Relaxed point defects in SnPO4F (C2/c)

Each is one defect in a periodic cell, named by the atoms that it adds and removes. Nearby atoms may have rearranged, and its site needn't be the most stable one. Unless it was free, the lattice is the bulk crystal's, which may come from another functional.

One interstitial Sn atom (F10O40P10Sn11, charge +2), loosely relaxed in r2SCAN:
71
Lattice="6.8033 3.9579 6.6676 7.1545 3.9579 -6.6312 -3.3138 7.9158 -6.6585" pbc="T T T"
Sn 5.557 12.015 -10.003
O 2.221 9.659 -9.076
F 4.711 11.014 -8.383
O 0.097 9.764 -7.685
O 7.004 9.674 -7.617
O 5.402 7.351 -7.401
O 8.703 11.482 -7.242
Sn 7.18 7.913 -6.664
Sn 0.191 8.021 -6.747
Sn 3.819 11.617 -6.712
O 2.055 8.277 -6.062
O 5.55 4.388 -5.987
O 5.513 12.272 -5.872
O 0.314 6.264 -5.801
O 7.327 6.159 -5.713
O 3.869 9.922 -5.681
F -0.711 8.809 -5.053
F 2.778 4.855 -4.983
P 6.275 5.299 -4.99
P -0.716 5.492 -5.023
F 6.299 8.671 -4.967
P 2.773 9.083 -4.99
P 9.754 9.229 -5.009
F 9.729 12.704 -4.968
P 6.261 13.203 -4.929
O 5.22 6.163 -4.291
O -1.76 6.297 -4.294
O 8.726 10.086 -4.266
O 1.699 9.903 -4.249
O 0.075 4.557 -4.055
O 10.492 8.284 -4.073
O 3.467 8.195 -3.965
O 7.004 4.454 -3.946
O 6.976 12.363 -3.886
Sn 1.983 4.069 -3.28
Sn 5.334 7.895 -3.311
Sn 8.843 11.847 -3.318
O 3.831 3.577 -2.748
O 0.209 7.499 -2.706
O 3.663 11.435 -2.703
O 10.717 11.406 -2.717
O 7.105 7.399 -2.514
O 5.443 9.676 -2.404
O 2.005 5.798 -2.326
O 8.953 5.731 -2.218
P 4.512 2.653 -1.735
F 0.937 3.211 -1.749
P 0.886 6.625 -1.659
P 11.429 10.478 -1.736
P 4.427 10.579 -1.696
F 7.921 11.07 -1.676
F 11.325 6.982 -1.574
F 4.435 7.155 -1.574
P 7.892 6.584 -1.51
O 10.4 9.579 -1.048
O 3.361 9.743 -0.954
O 5.268 3.51 -0.728
O 6.925 5.664 -0.695
O 5.158 11.484 -0.715
O 8.593 7.511 -0.518
Sn 3.386 8.002 -0.036
Sn 10.487 7.927 0.07
O 1.891 4.464 0.545
O 5.302 8.47 0.716
O 3.662 6.224 0.953
O 10.594 6.154 0.987
F 6.029 4.247 1.632
Sn 6.092 6.505 1.677
O 8.525 6.236 2.416
Sn 5.058 3.7 3.401
O 5.264 5.633 4.066

One interstitial Sn atom (F10O40P10Sn11, charge +3, atomic moments summing to 0.9 μB), loosely relaxed in r2SCAN:
71
Lattice="6.8033 3.9579 6.6676 7.1545 3.9579 -6.6312 -3.3138 7.9158 -6.6585" pbc="T T T"
Sn 5.458 11.864 -9.97
O 7.181 11.322 -9.106
O 2.12 9.763 -9.042
F 4.552 11.1 -8.235
O -0.01 9.638 -7.666
O 5.425 7.563 -7.425
O 8.753 11.578 -7.198
O 7.06 9.75 -7.098
Sn 7.275 7.664 -6.71
Sn 0.22 7.908 -6.674
O 2.083 8.468 -6.121
O 5.512 4.28 -6.028
O 8.983 8.254 -5.866
O 5.456 12.316 -5.9
O 7.301 5.976 -5.683
O 0.342 6.164 -5.714
O 3.9 10.175 -5.631
F 2.742 4.816 -5.014
P 6.215 5.134 -4.983
P -0.731 5.311 -5.011
F 6.2 8.326 -5.002
F -0.699 8.662 -4.991
P 2.773 9.233 -5.005
Sn 6.244 10.458 -4.969
F 9.727 12.771 -4.977
P 9.684 9.239 -4.946
O 5.139 5.992 -4.292
O -1.793 6.178 -4.329
O 1.751 10.116 -4.287
O 8.557 10.188 -4.313
O 3.462 8.259 -4.064
O 6.988 12.353 -4.06
O -0.021 4.45 -3.963
O 6.902 4.276 -3.931
O 10.401 8.471 -3.85
Sn 1.829 4.086 -3.347
Sn 8.941 11.97 -3.276
Sn 5.189 7.66 -3.242
O 5.453 9.724 -2.86
O 10.765 11.443 -2.757
O 3.637 3.555 -2.681
O 3.718 11.5 -2.745
O 7.083 7.501 -2.638
O 8.882 5.734 -2.411
O 1.827 5.658 -2.103
P 4.477 10.528 -1.863
P 4.329 2.652 -1.668
F 0.983 3.07 -1.745
P 7.881 6.623 -1.666
F 11.383 7.123 -1.665
P 11.466 10.584 -1.698
F 7.938 11.109 -1.726
F 4.323 6.948 -1.594
P 0.848 6.633 -1.449
O 3.531 9.503 -1.246
O 6.841 5.78 -0.902
O 10.395 9.8 -0.926
O 5.286 11.252 -0.821
O 8.628 7.528 -0.696
O 5.005 3.517 -0.598
Sn 10.456 8.012 -0.053
Sn 6.827 4.015 -0.038
Sn 3.499 7.952 0.037
O 5.355 8.36 0.651
O 3.526 6.169 0.95
O 10.555 6.219 0.88
F 6.01 4.787 1.648
P 9.53 5.454 1.658
O 8.495 6.248 2.396
Sn 5.128 3.962 3.32
O 5.334 5.702 4.275

F in place of one P atom (F11O40P9Sn10, charge +2), loosely relaxed in r2SCAN:
70
Lattice="6.8033 3.9579 6.6676 7.1545 3.9579 -6.6312 -3.3138 7.9158 -6.6585" pbc="T T T"
Sn 5.609 11.61 -10.022
O 2.084 9.633 -9.138
F 4.562 11.038 -8.346
O 0.015 9.593 -7.678
O 7.008 9.661 -7.54
O 5.137 7.41 -7.24
Sn 0.169 7.832 -6.75
Sn 6.955 7.861 -6.747
Sn 3.662 11.8 -6.623
O 5.702 4.392 -6.113
O 2.002 8.398 -6.14
O 5.512 12.31 -6.082
O 0.368 6.097 -5.746
O 8.473 7.222 -5.623
O 3.791 10.048 -5.579
P 2.595 9.255 -5.052
F 5.631 5.317 -4.991
F -0.619 8.538 -4.998
F 6.272 8.615 -4.954
F 9.78 12.604 -4.969
P 6.246 13.12 -5.004
F 2.836 4.71 -4.925
P 9.856 9.235 -4.95
O -1.779 5.98 -4.367
O 3.985 7.229 -4.414
O 8.688 10.039 -4.401
O 1.602 10.111 -4.286
O 0.029 4.283 -4.083
O 6.915 12.139 -4.044
O 3.065 8.282 -3.859
O 10.431 8.345 -3.877
O 7.794 5.314 -3.436
Sn 8.754 11.807 -3.374
Sn 1.851 3.876 -3.332
Sn 5.406 7.954 -3.235
O 3.676 3.548 -2.597
O 10.553 11.342 -2.638
O 3.61 11.505 -2.57
O 0.202 7.541 -2.527
O 5.333 9.756 -2.498
O 1.881 5.668 -2.418
O 8.774 5.873 -2.418
O 7.111 7.676 -2.338
O 12.363 9.657 -2.315
P 4.397 2.565 -1.681
F 0.797 3.118 -1.728
F 4.391 7.073 -1.682
F 7.851 10.96 -1.73
P 0.941 6.546 -1.613
F 11.374 7.053 -1.606
P 11.258 10.457 -1.625
P 4.332 10.551 -1.64
P 7.783 6.658 -1.43
O 3.324 9.614 -0.969
O 10.241 9.568 -0.911
O 6.77 5.698 -0.847
O 5.171 3.358 -0.624
O 1.701 7.349 -0.581
O 5.103 11.338 -0.595
O 8.673 7.328 -0.44
Sn 3.534 7.878 0.004
Sn 10.561 7.863 0.113
O 2.21 4.337 0.469
O 5.43 8.295 0.508
O 3.746 6.124 0.975
O 10.658 6.071 1.014
P 6.143 9.125 1.566
F 6.052 4.673 1.692
O 8.542 6.067 2.408
Sn 5.121 3.939 3.374

F in place of one P atom (F11O40P9Sn10, charge +4, atomic moments summing to 1.7 μB), loosely relaxed in r2SCAN:
70
Lattice="6.8033 3.9579 6.6676 7.1545 3.9579 -6.6312 -3.3138 7.9158 -6.6585" pbc="T T T"
Sn 5.708 11.726 -9.867
O 2.124 9.622 -9.019
F 4.577 11.014 -8.29
P 4.246 6.587 -8.021
O -0.009 9.647 -7.622
O 7.038 9.784 -7.592
O 5.047 7.514 -7.11
Sn 6.914 8.01 -6.807
Sn 0.097 7.885 -6.709
Sn 3.662 11.85 -6.605
O 2.015 8.341 -6.187
O 5.509 12.365 -6.076
O 0.369 6.211 -5.668
O 8.443 7.396 -5.607
O 3.784 10.051 -5.597
P 2.585 9.243 -5.143
F -0.837 8.635 -4.982
F 6.237 8.639 -4.958
P 6.285 13.176 -5.034
F 2.966 4.674 -4.939
P 9.928 9.332 -4.908
F 9.837 12.66 -4.895
F 6.694 4.935 -4.828
O 4.081 7.324 -4.397
O 8.736 10.092 -4.366
O 1.558 10.012 -4.343
O -1.678 6.035 -4.16
O 0.106 4.294 -4.112
O 6.994 12.2 -4.109
O 3.157 8.28 -3.914
O 6.846 4.047 -3.793
O 10.513 8.463 -3.823
Sn 1.918 3.904 -3.336
Sn 8.778 11.856 -3.334
Sn 5.546 8.047 -3.127
O 7.274 7.304 -2.784
O 0.421 7.531 -2.662
O 3.733 3.548 -2.577
O 10.619 11.234 -2.618
O 3.609 11.523 -2.618
O 8.924 5.576 -2.36
O 5.399 9.838 -2.417
O 2.017 5.639 -2.338
F 11.152 6.887 -1.788
F 0.719 3.171 -1.725
F 4.473 7.176 -1.659
O 12.162 9.369 -1.731
F 7.788 11.039 -1.733
P 4.41 2.582 -1.615
P 7.896 6.449 -1.649
P 1.058 6.593 -1.642
P 4.316 10.613 -1.616
O 6.775 5.635 -1.001
O 3.294 9.66 -1.002
O 9.961 9.766 -0.666
O 1.761 7.397 -0.571
O 8.568 7.365 -0.645
O 5.02 11.437 -0.562
O 5.156 3.368 -0.535
O 12.363 8.684 -0.41
Sn 10.418 7.846 -0.058
Sn 3.558 7.967 0.044
O 2.226 4.405 0.521
O 5.408 8.462 0.562
O 10.673 6.143 0.939
O 3.796 6.188 0.973
P 6.165 9.217 1.648
F 6.025 4.655 1.758
O 8.597 6.101 2.423
Sn 5.096 3.776 3.371

F in place of one P atom (F11O40P9Sn10, charge +1, atomic moments summing to 0.8 μB), loosely relaxed in r2SCAN:
70
Lattice="6.8033 3.9579 6.6676 7.1545 3.9579 -6.6312 -3.3138 7.9158 -6.6585" pbc="T T T"
Sn 5.597 11.54 -10.014
O 2.102 9.594 -9.155
F 4.556 10.995 -8.315
O 0.023 9.558 -7.704
O 7.054 9.606 -7.491
O 5.133 7.566 -7.38
Sn 0.147 7.788 -6.777
Sn 6.877 7.844 -6.55
Sn 3.63 11.79 -6.613
O 1.937 8.403 -6.129
O 5.475 12.233 -6.024
O 5.635 4.176 -5.796
O 0.359 6.076 -5.732
O 8.536 7.338 -5.575
O 3.692 10.057 -5.557
O 7.291 13.915 -5.629
F 6.177 6.574 -4.972
F -0.689 8.472 -5.031
F 6.225 9.027 -4.98
P 2.49 9.275 -5.03
P 9.912 9.264 -4.988
F 9.799 12.565 -5.02
P 6.204 13.066 -4.964
F 2.733 4.642 -4.899
O 8.709 10.062 -4.51
O -1.809 5.933 -4.391
O 3.858 7.365 -4.419
O 1.469 10.162 -4.334
O -0.009 4.243 -4.076
O 6.886 12.108 -3.986
O 2.924 8.337 -3.817
O 10.446 8.446 -3.837
O 7.814 5.253 -3.384
Sn 5.511 7.859 -3.437
Sn 8.762 11.78 -3.421
Sn 1.788 3.811 -3.271
O 10.53 11.212 -2.696
O 3.617 11.398 -2.678
O 3.661 3.481 -2.648
O 0.187 7.461 -2.529
O 5.324 9.621 -2.526
O 1.888 5.621 -2.422
O 8.798 5.823 -2.385
O 7.142 7.653 -2.353
O 12.402 9.619 -2.231
F 4.453 7.062 -1.77
P 4.397 2.529 -1.716
P 4.349 10.468 -1.722
F 7.888 10.932 -1.739
F 0.763 3.128 -1.626
P 0.941 6.482 -1.601
F 11.328 7.041 -1.607
P 11.281 10.462 -1.607
P 7.81 6.654 -1.43
O 3.319 9.607 -0.98
O 6.8 5.703 -0.817
O 10.331 9.596 -0.78
O 5.163 3.362 -0.685
O 5.116 11.307 -0.707
O 1.726 7.33 -0.622
O 8.709 7.334 -0.453
Sn 3.573 7.846 -0.089
Sn 10.587 7.837 0.183
O 2.338 4.33 0.453
O 5.453 8.276 0.471
O 3.82 6.143 0.95
P 6.134 9.089 1.558
F 6.011 4.676 1.694
O 8.491 6.007 2.445
Sn 5.103 3.93 3.402

F in place of one Sn atom (F11O40P10Sn9, charge -1), loosely relaxed in r2SCAN:
70
Lattice="6.8033 3.9579 6.6676 7.1545 3.9579 -6.6312 -3.3138 7.9158 -6.6585" pbc="T T T"
Sn 5.447 11.765 -9.831
O 2.152 9.65 -8.968
O 6.992 10.883 -8.803
F 4.475 10.951 -8.229
O 5.315 7.789 -7.679
O 0.11 9.778 -7.486
O 7.799 9.521 -6.876
F 6.315 6.845 -6.613
Sn 0.148 7.984 -6.63
O 5.527 12.176 -6.002
O 1.996 8.338 -5.94
O 5.484 4.246 -5.756
O 0.304 6.203 -5.724
O 3.684 10.158 -5.643
O 7.396 5.901 -5.465
P 9.671 9.392 -5.111
P 6.21 13.179 -5.077
F 2.695 4.713 -4.955
P -0.712 5.306 -5.01
F 9.667 12.715 -5.011
F 6.168 8.91 -4.879
P 2.709 9.229 -4.927
P 6.234 5.181 -4.791
F -0.65 8.594 -4.794
O -1.797 6.154 -4.316
O 10.369 8.298 -4.327
O 8.632 10.158 -4.318
O 1.623 10.073 -4.211
O 5.192 6.11 -4.148
O -0.003 4.426 -4.01
O 6.917 12.398 -3.964
O 3.446 8.368 -3.92
O 6.875 4.294 -3.696
Sn 5.396 7.979 -3.41
Sn 1.777 3.831 -3.281
Sn 8.734 11.918 -3.341
O 3.692 3.425 -2.764
O 10.535 11.337 -2.769
O 7.206 7.416 -2.661
O 3.63 11.471 -2.733
O 12.33 9.683 -2.488
O 2.015 5.663 -2.405
O 8.981 5.629 -2.276
O 5.404 9.709 -2.306
F 0.988 2.956 -1.793
P 4.422 2.667 -1.668
F 4.486 7.232 -1.67
F 11.33 7.214 -1.678
P 11.378 10.614 -1.722
P 4.401 10.672 -1.684
P 7.952 6.598 -1.63
F 7.861 11.128 -1.648
P 1.109 6.477 -1.515
O 1.815 7.695 -0.956
O 5.144 3.654 -0.753
O 6.945 5.787 -0.801
O 10.491 9.778 -0.787
O 3.363 9.902 -0.842
O 8.716 7.572 -0.737
O 5.152 11.62 -0.746
Sn 3.554 8.093 -0.059
Sn 6.961 3.971 0.03
Sn 10.503 7.963 0.083
O 1.725 4.711 0.294
O 5.389 8.389 0.626
O 10.563 6.077 0.805
O 3.576 6.33 0.89
F 5.977 4.79 1.633
O 8.456 6.168 2.184
Sn 5.062 3.966 3.259

F in place of one Sn atom (F11O40P10Sn9, charge -3), loosely relaxed in r2SCAN:
70
Lattice="6.8033 3.9579 6.6676 7.1545 3.9579 -6.6312 -3.3138 7.9158 -6.6585" pbc="T T T"
Sn 5.578 11.861 -9.902
O 2.129 9.597 -9.09
F 4.616 11.049 -8.259
O 6.964 9.787 -7.832
O 0.09 9.676 -7.623
O 5.126 7.784 -7.53
Sn 0.148 7.95 -6.662
Sn 3.676 11.852 -6.649
F 6.152 6.934 -6.547
O 1.984 8.382 -5.966
O 5.504 12.284 -5.985
O 5.511 4.277 -5.751
O 0.324 6.191 -5.738
O 3.737 10.133 -5.655
O 7.367 5.992 -5.423
P 9.784 9.241 -5.086
F -0.766 8.721 -5.006
F 9.689 12.716 -4.993
P 6.207 13.202 -4.99
F 2.727 4.719 -4.924
F 6.158 8.905 -4.854
P 2.715 9.243 -4.938
P 6.28 5.187 -4.767
O 8.651 10.094 -4.404
O -1.724 6.156 -4.261
O 1.673 10.12 -4.22
O 0.002 4.336 -4.119
O 5.224 6.049 -4.035
O 3.446 8.35 -3.953
O 10.457 8.464 -3.896
O 6.88 12.32 -3.935
O 6.963 4.253 -3.738
Sn 5.381 7.945 -3.39
Sn 8.736 11.798 -3.412
Sn 1.76 3.943 -3.179
O 0.345 7.665 -2.81
O 3.707 3.47 -2.737
O 10.532 11.309 -2.721
O 3.642 11.445 -2.663
O 1.995 5.808 -2.532
O 7.175 7.545 -2.527
O 8.931 5.739 -2.316
O 5.391 9.679 -2.308
O 12.407 9.694 -2.308
F 0.959 2.917 -1.775
P 0.904 6.619 -1.757
P 4.433 2.603 -1.726
F 4.443 7.18 -1.676
P 11.331 10.568 -1.665
F 7.868 11.068 -1.659
P 7.914 6.624 -1.583
F 11.39 7.17 -1.574
P 4.368 10.574 -1.632
O 3.312 9.752 -0.883
O 6.884 5.744 -0.846
O 10.411 9.705 -0.784
O 5.197 3.496 -0.748
O 1.682 7.5 -0.735
O 5.105 11.491 -0.655
O 8.68 7.486 -0.58
Sn 3.477 7.926 -0.033
Sn 10.509 7.925 0.143
O 2.182 4.424 0.457
O 5.325 8.474 0.568
O 10.612 6.079 0.932
O 3.733 6.316 1.096
P 6.086 9.251 1.631
F 6.049 4.738 1.666
O 8.505 6.206 2.311
Sn 5.109 3.99 3.351

F in place of one Sn atom (F11O40P10Sn9, charge -5), loosely relaxed in r2SCAN:
70
Lattice="6.8033 3.9579 6.6676 7.1545 3.9579 -6.6312 -3.3138 7.9158 -6.6585" pbc="T T T"
Sn 5.65 11.729 -9.774
O 1.981 9.722 -9.026
O 6.628 10.559 -8.283
F 4.268 11.064 -8.283
P 4.448 6.616 -8.093
O 0.095 9.687 -7.369
O 4.879 7.405 -6.942
Sn 0.143 7.904 -6.538
O 5.517 12.276 -5.971
O 1.979 8.377 -5.866
O 5.571 4.341 -5.83
O 7.387 13.944 -5.812
O 0.373 6.097 -5.719
O 3.758 10.123 -5.649
O 7.35 6.154 -5.47
F -0.883 8.649 -4.99
P 9.799 9.27 -5.033
F 9.724 12.7 -4.972
P 6.277 13.222 -5.026
F 2.825 4.749 -4.884
P 2.732 9.271 -4.883
P 6.412 5.229 -4.843
F 6.234 8.928 -4.83
O 8.724 10.152 -4.305
O -1.64 6.06 -4.226
O 1.738 10.229 -4.21
O 5.309 5.97 -3.976
O 6.957 12.341 -3.964
O 7.089 4.201 -3.875
O 3.49 8.397 -3.896
O 10.507 8.462 -3.908
Sn 5.443 7.881 -3.45
Sn 8.801 11.874 -3.3
O 0.658 7.942 -3.155
Sn 1.442 3.666 -2.842
O 3.676 11.369 -2.656
O 1.757 5.734 -2.635
O 7.218 7.5 -2.497
O 10.574 11.438 -2.545
O 3.464 3.541 -2.444
O 5.422 9.6 -2.302
O 8.914 5.629 -2.217
O 12.376 9.77 -2.185
F 1.221 1.858 -2.131
P 0.932 6.877 -2.058
F 4.423 7.14 -1.701
F 11.417 7.128 -1.55
P 4.407 10.509 -1.629
F 7.841 11.136 -1.605
P 4.315 2.668 -1.544
F 0.139 4.066 -1.486
P 7.913 6.568 -1.525
O 10.189 9.491 -1.029
O 3.316 9.702 -0.901
O 6.825 5.743 -0.803
O 1.685 7.466 -0.835
O 5.108 3.567 -0.596
O 5.143 11.376 -0.618
O 8.672 7.387 -0.506
Sn 3.472 7.896 -0.057
Sn 6.958 3.961 0.092
Sn 10.505 7.953 0.207
O 2.12 4.502 0.505
O 5.322 8.469 0.513
O 3.751 6.331 1.105
P 6.12 9.149 1.62
F 6.113 4.807 1.778
O 8.638 6.315 2.193
O 6.792 8.089 2.442
Sn 5.14 4.073 3.473

F in place of one Sn atom (F11O40P10Sn9, charge -2, atomic moments summing to 0.9 μB), loosely relaxed in r2SCAN:
70
Lattice="6.8033 3.9579 6.6676 7.1545 3.9579 -6.6312 -3.3138 7.9158 -6.6585" pbc="T T T"
Sn 5.261 11.932 -10.011
O 2.118 9.642 -8.898
O 7.001 11.017 -8.937
P 4.748 6.608 -8.268
F 4.633 10.992 -8.204
O 5.076 8.085 -7.884
O 0.078 9.804 -7.438
F 5.874 6.17 -7.145
O 7.751 9.643 -6.927
Sn 3.696 11.875 -6.676
Sn 0.181 7.994 -6.621
O 2.055 8.352 -5.985
O 5.531 12.201 -5.933
O 0.297 6.181 -5.782
O 3.762 10.151 -5.667
O 5.475 4.106 -5.584
P 9.649 9.401 -5.159
P -0.734 5.345 -5.017
F 6.222 8.763 -4.962
P 2.764 9.238 -4.966
F 9.675 12.721 -5.003
P 6.243 13.202 -5.035
F 2.719 4.74 -4.925
O 7.667 5.249 -4.937
F -0.385 8.546 -4.72
P 6.22 4.943 -4.531
O -1.823 6.238 -4.387
O 8.646 10.163 -4.319
O 5.307 6.13 -4.196
O 1.695 10.096 -4.245
O -0.021 4.495 -3.992
O 3.485 8.356 -3.959
O 6.986 12.423 -3.945
Sn 5.423 7.986 -3.417
Sn 1.765 3.891 -3.255
O 6.482 4.072 -3.266
Sn 8.803 11.905 -3.283
O 3.668 3.468 -2.683
O 10.565 11.312 -2.718
O 3.626 11.515 -2.728
O 7.205 7.515 -2.579
O 2.006 5.735 -2.424
O 5.402 9.751 -2.376
O 8.938 5.684 -2.292
F 0.92 3.059 -1.766
F 4.491 7.264 -1.685
F 11.373 7.253 -1.694
P 4.418 10.709 -1.708
P 4.41 2.682 -1.615
P 1.064 6.589 -1.594
P 7.945 6.64 -1.586
F 7.836 11.114 -1.64
O 1.81 7.779 -1.006
O 10.417 9.724 -0.895
O 6.931 5.809 -0.786
O 3.402 9.931 -0.847
O 5.19 11.642 -0.778
O 5.142 3.634 -0.671
O 8.728 7.553 -0.657
Sn 3.536 8.116 -0.066
Sn 10.546 7.991 0.101
O 1.658 4.787 0.233
O 5.363 8.382 0.657
O 10.563 6.091 0.802
O 3.555 6.337 0.837
F 6.038 4.777 1.595
O 3.197 4.306 2.191
O 8.503 6.196 2.255
Sn 5.061 4 3.203
O 5.147 5.811 3.906

F in place of one Sn atom (F11O40P10Sn9, charge -4, atomic moments summing to 0.9 μB), loosely relaxed in r2SCAN:
70
Lattice="6.8033 3.9579 6.6676 7.1545 3.9579 -6.6312 -3.3138 7.9158 -6.6585" pbc="T T T"
Sn 5.743 11.766 -9.769
O 3.81 7.59 -8.972
O 2.005 9.744 -8.998
F 4.25 11.159 -8.398
O 6.639 10.562 -8.264
P 4.527 6.553 -8.061
O 0.11 9.713 -7.344
O 5.117 7.179 -6.832
Sn 3.648 11.862 -6.593
Sn 0.142 7.915 -6.546
O 2.001 8.317 -5.883
O 5.498 12.205 -5.923
O 7.342 13.889 -5.883
O 7.083 6.165 -5.825
O 5.47 4.225 -5.746
O 0.358 6.113 -5.726
O 3.755 10.073 -5.739
F -0.836 8.726 -4.98
P 9.784 9.262 -4.986
P 6.272 13.182 -5.022
F 2.791 4.738 -4.894
P 6.263 5.239 -4.912
P 2.741 9.248 -4.928
F 9.766 12.698 -4.908
F 6.238 8.909 -4.817
O 1.742 10.208 -4.271
O -1.65 6.125 -4.232
O 8.773 10.16 -4.184
O 5.258 6.043 -4.057
O 7.232 4.479 -4.014
O 7.002 12.359 -3.955
O 3.498 8.415 -3.906
O 10.507 8.416 -3.902
Sn 5.415 7.937 -3.403
Sn 8.848 11.896 -3.234
O 0.712 7.923 -3.134
Sn 1.449 3.658 -2.865
O 1.782 5.711 -2.573
O 7.217 7.421 -2.602
O 3.67 11.353 -2.645
O 3.471 3.536 -2.464
O 12.376 9.749 -2.253
O 8.965 5.639 -2.18
O 5.436 9.619 -2.244
F 1.261 1.851 -2.137
P 0.952 6.857 -2.019
F 4.428 7.149 -1.689
P 7.9 6.559 -1.558
F 11.415 7.134 -1.556
P 4.395 10.52 -1.591
F 7.833 11.138 -1.599
P 4.316 2.688 -1.539
F 0.107 4.03 -1.536
O 10.228 9.489 -0.993
O 3.309 9.701 -0.872
O 6.827 5.733 -0.827
O 1.684 7.458 -0.792
O 5.102 3.611 -0.608
O 8.595 7.452 -0.552
O 5.115 11.41 -0.584
Sn 3.466 7.892 -0.023
Sn 10.418 7.891 0.191
O 5.3 8.482 0.543
O 2.02 4.516 0.58
O 3.736 6.306 1.122
P 6.108 9.179 1.63
F 6.123 4.776 1.765
O 8.638 6.304 2.168
O 6.784 8.129 2.456
Sn 5.146 4.024 3.442

O in place of one F atom (F9O41P10Sn10, charge -1), loosely relaxed in r2SCAN:
70
Lattice="6.8033 3.9579 6.6676 7.1545 3.9579 -6.6312 -3.3138 7.9158 -6.6585" pbc="T T T"
Sn 5.503 11.874 -9.963
O 2.147 9.67 -9.048
F 4.594 11.066 -8.293
O 0.063 9.666 -7.607
O 7.047 9.684 -7.649
O 5.303 7.475 -7.324
Sn 0.17 7.909 -6.661
Sn 3.667 11.856 -6.631
Sn 7.088 8.002 -6.508
O 5.508 4.361 -5.954
O 1.997 8.343 -5.97
O 5.501 12.301 -5.949
O 0.301 6.148 -5.717
O 7.274 6.125 -5.719
O 3.747 10.107 -5.695
F 2.728 4.724 -4.96
P 6.244 5.279 -4.968
F -0.743 8.718 -4.997
O 6.251 8.839 -4.973
P 2.723 9.23 -4.959
P 9.76 9.241 -5.013
F 9.747 12.647 -4.995
P 6.23 13.186 -4.944
O -1.772 6.148 -4.271
O 1.672 10.109 -4.257
O 8.73 10.127 -4.297
O 5.208 6.13 -4.232
O -0.01 4.381 -3.997
O 6.979 4.381 -3.963
O 10.476 8.367 -3.985
O 3.444 8.367 -3.941
O 6.966 12.304 -3.94
Sn 5.399 8.004 -3.441
Sn 1.808 3.937 -3.271
Sn 8.825 11.867 -3.33
O 3.677 3.503 -2.667
O 0.213 7.499 -2.715
O 3.673 11.436 -2.652
O 10.653 11.408 -2.658
O 7.178 7.473 -2.601
O 1.983 5.742 -2.434
O 12.427 9.663 -2.359
O 8.937 5.7 -2.324
O 5.446 9.69 -2.307
P 4.417 2.622 -1.667
P 0.931 6.598 -1.706
F 4.455 7.182 -1.717
F 0.881 3.216 -1.61
P 7.892 6.583 -1.615
F 11.366 7.111 -1.628
P 11.389 10.54 -1.638
P 4.4 10.56 -1.631
F 7.914 11.078 -1.649
O 6.854 5.704 -0.892
O 3.347 9.711 -0.898
O 10.346 9.658 -0.922
O 5.143 3.51 -0.665
O 1.664 7.484 -0.698
O 8.631 7.446 -0.592
O 5.116 11.467 -0.626
Sn 3.52 7.905 -0.059
Sn 10.47 7.912 0.054
O 1.89 4.402 0.609
O 5.338 8.351 0.665
O 3.657 6.151 0.9
O 10.583 6.14 0.994
F 6.06 4.745 1.682
P 6.065 9.23 1.672
O 8.502 6.134 2.442
Sn 5.142 3.947 3.345

O in place of one P atom (F10O41P9Sn10, charge +1), loosely relaxed in r2SCAN:
70
Lattice="6.8033 3.9579 6.6676 7.1545 3.9579 -6.6312 -3.3138 7.9158 -6.6585" pbc="T T T"
Sn 5.448 11.874 -9.967
O 2.096 9.661 -9.037
F 4.594 11.058 -8.267
O 0.033 9.707 -7.577
O 7.064 9.738 -7.527
O 5.288 7.639 -7.446
Sn 7.141 7.91 -6.748
Sn 0.167 7.966 -6.617
Sn 3.676 11.87 -6.625
O 7.188 5.914 -6.167
O 5.705 4.289 -5.987
O 2.027 8.388 -5.966
O 5.523 12.382 -6.033
O 8.929 8.24 -5.913
O 5.917 5.599 -5.721
O 0.277 6.181 -5.719
O 3.847 10.119 -5.632
F 2.885 4.834 -4.964
P -0.759 5.304 -4.999
F 6.208 8.372 -4.957
F -0.778 8.764 -4.962
P 2.808 9.215 -4.958
P 9.665 9.203 -4.973
F 9.692 12.666 -4.955
P 6.247 13.248 -5.004
O -1.829 6.167 -4.299
O 8.615 10.082 -4.271
O 3.578 8.202 -4.059
O 1.828 10.048 -4.123
O -0.006 4.447 -3.987
O 10.439 8.351 -3.965
O 6.915 12.334 -3.982
O 6.232 5.421 -3.775
O 6.615 4.197 -3.691
Sn 1.865 4.025 -3.362
Sn 8.735 11.855 -3.313
Sn 5.336 8.144 -3.165
O 0.137 7.511 -2.666
O 10.564 11.367 -2.696
O 3.678 3.561 -2.63
O 8.799 5.783 -2.487
O 7.1 7.631 -2.504
O 3.629 11.595 -2.545
O 1.947 5.781 -2.397
O 12.398 9.702 -2.361
O 5.455 9.927 -2.395
F 0.95 3.187 -1.74
P 0.911 6.653 -1.67
F 4.408 7.144 -1.671
P 11.364 10.59 -1.667
P 4.4 2.643 -1.649
P 7.851 6.617 -1.618
F 11.366 7.121 -1.643
P 4.371 10.687 -1.585
F 7.862 11.092 -1.616
O 3.394 9.684 -0.961
O 6.827 5.729 -0.912
O 10.405 9.727 -0.818
O 1.646 7.577 -0.706
O 5.162 3.494 -0.631
O 8.652 7.445 -0.621
O 5.093 11.501 -0.531
Sn 3.466 7.93 0.035
Sn 10.491 7.926 0.019
O 5.321 8.347 0.675
O 3.518 6.113 0.884
O 10.655 6.176 0.966
F 6.056 4.75 1.679
O 8.53 6.243 2.33
Sn 5.128 3.979 3.334
